Relaxed crystal structures

Ni4PtAu (P4/mmm), relaxed in r2SCAN:
{"group": "P4/mmm", "cell": {"a": 2.697, "c": 10.408}, "sites": [["Pt", "1a", 0, 0, 0], ["Ni", "2h", 0.5, 0.5, 0.1729], ["Ni", "2g", 0, 0, 0.3149], ["Au", "1d", 0.5, 0.5, 0.5]]}

Ni4PdPt (P4/mmm), relaxed in r2SCAN:
{"group": "P4/mmm", "cell": {"a": 2.651, "c": 10.434}, "sites": [["Pt", "1a", 0, 0, 0], ["Ni", "2h", 0.5, 0.5, 0.176], ["Ni", "2g", 0, 0, 0.3244], ["Pd", "1d", 0.5, 0.5, 0.5]]}

LiCaNi4 (F-43m), relaxed in r2SCAN:
{"group": "F-43m", "cell": {"a": 6.876}, "sites": [["Ca", "4a", 0, 0, 0], ["Ni", "16e", 0.6244, 0.6244, 0.6244], ["Li", "4c", 0.25, 0.25, 0.25]]}

Ni4PdPt (C2/m), relaxed in r2SCAN:
{"group": "C2/m", "cell": {"a": 8.248, "b": 3.554, "c": 5.285, "beta": 108.68}, "sites": [["Pt", "2a", 0, 0, 0], ["Pd", "2c", 0, 0, 0.5], ["Ni", "4i", 0.3267, 0, 0.1623], ["Ni", "4i", 0.3286, 0, 0.6654]]}

Ni4PdPt (C2/m), relaxed in PBEsol:
{"group": "C2/m", "cell": {"a": 8.181, "b": 3.543, "c": 5.242, "beta": 108.68}, "sites": [["Pt", "2a", 0, 0, 0], ["Pd", "2c", 0, 0, 0.5], ["Ni", "4i", 0.3276, 0, 0.1627], ["Ni", "4i", 0.3291, 0, 0.6657]]}

Ni4PdPt (C2/m), relaxed in r2SCAN:
{"group": "C2/m", "cell": {"a": 4.429, "b": 7.796, "c": 4.436, "beta": 106.57}, "sites": [["Pt", "2a", 0, 0, 0], ["Pd", "2d", 0, 0.5, 0.5], ["Ni", "4g", 0, 0.3267, 0], ["Ni", "4h", 0, 0.1707, 0.5]]}

CaNi4Cu (P-6m2), relaxed in r2SCAN:
{"group": "P-6m2", "cell": {"a": 4.897, "c": 3.917}, "sites": [["Ca", "1a", 0, 0, 0], ["Ni", "1c", "1/3", "2/3", 0], ["Cu", "1e", "2/3", "1/3", 0], ["Ni", "3k", 0.4992, 0.5008, 0.5]]}

SrNi4Cu (P-6m2), relaxed in r2SCAN:
{"group": "P-6m2", "cell": {"a": 5.046, "c": 3.903}, "sites": [["Sr", "1a", 0, 0, 0], ["Ni", "1c", "1/3", "2/3", 0], ["Cu", "1e", "2/3", "1/3", 0], ["Ni", "3k", 0.4986, 0.5014, 0.5]]}
